Relaxed surfaces of CsNbO2F2 (Pc)

Miller indices refer to the conventional cell with roughly a = 3.9 Å, b = 6.7 Å, c = 7.8 Å, beta = 90.3°. A slab's termination, or an adsorbate's site, needn't be the most stable one. Unless it was free, the lattice is the bulk crystal's, which may come from another functional.

A (010) slab (4 Cs, 8 F, 4 Nb and 8 O atoms), relaxed in r2SCAN:
24
Lattice="3.9577 0 0 0.0456 7.7641 0 0 0 28.9659" pbc="T T F"
Cs 3.937 0.001 8.535
F 2.013 2.141 9.206
F 2.048 5.676 9.179
O 2.022 0.024 10.881
Nb 1.89 5.715 11.146
O 0.07 5.855 11.123
Nb 1.858 1.865 11.155
O 0.039 1.953 11.188
O 2.05 3.896 11.471
F 2.019 1.701 13.131
F 2.054 6.114 13.082
Cs 3.971 3.875 14.169
Cs 3.994 7.757 14.797
F 2.042 5.583 15.835
F 2.031 2.232 15.883
O 2.027 0.014 17.495
Nb 1.867 1.833 17.82
O 0.047 1.973 17.843
Nb 1.881 5.747 17.811
O 0.062 5.835 17.778
O 2.045 3.906 18.085
F 2.025 1.794 19.787
F 2.036 6.023 19.76
Cs 3.959 3.884 20.431

A (011) slab (6 Cs, 12 F, 6 Nb and 12 O atoms), relaxed in r2SCAN with the first 17 atoms held:
36
Lattice="3.9577 0 0 0.0456 10.2243 0 0 0 31.9842" pbc="T T F"
Cs 3.924 1.137 13.016
O 2.016 6.279 12.989
F 2.002 3.527 13.242
F 2.025 9.024 13.691
O 3.977 5.024 14.507
Nb 1.839 4.943 14.62
F 1.981 1.081 15.376
F 2.004 6.54 15.781
O 1.993 3.8 16.062
Cs 3.947 8.881 16.088
Nb 1.817 1.984 17.132
O 3.954 2.108 17.07
O 1.97 0.383 18.04
Cs 3.924 5.465 18.068
F 2.002 7.856 18.293
F 1.979 3.128 18.742
O 3.977 9.352 19.558
F 2.137 9.957 7.967
O 0.066 0.922 9.449
Nb 1.889 0.64 9.589
F 2.073 2.454 10.347
F 2.043 6.978 10.37
Cs 3.963 4.721 11.023
O 2.028 9.774 10.999
O 0.046 8.05 12.034
Nb 1.874 7.86 12.103
Nb 1.862 9.216 19.724
F 1.979 5.358 20.268
F 1.959 0.549 20.993
Cs 3.917 2.844 21.059
O 1.969 8.055 21.091
O 3.947 6.217 22.051
Nb 1.883 5.964 22.169
O 1.94 4.331 22.799
Cs 3.923 9.127 23.062
F 1.975 7.147 23.767
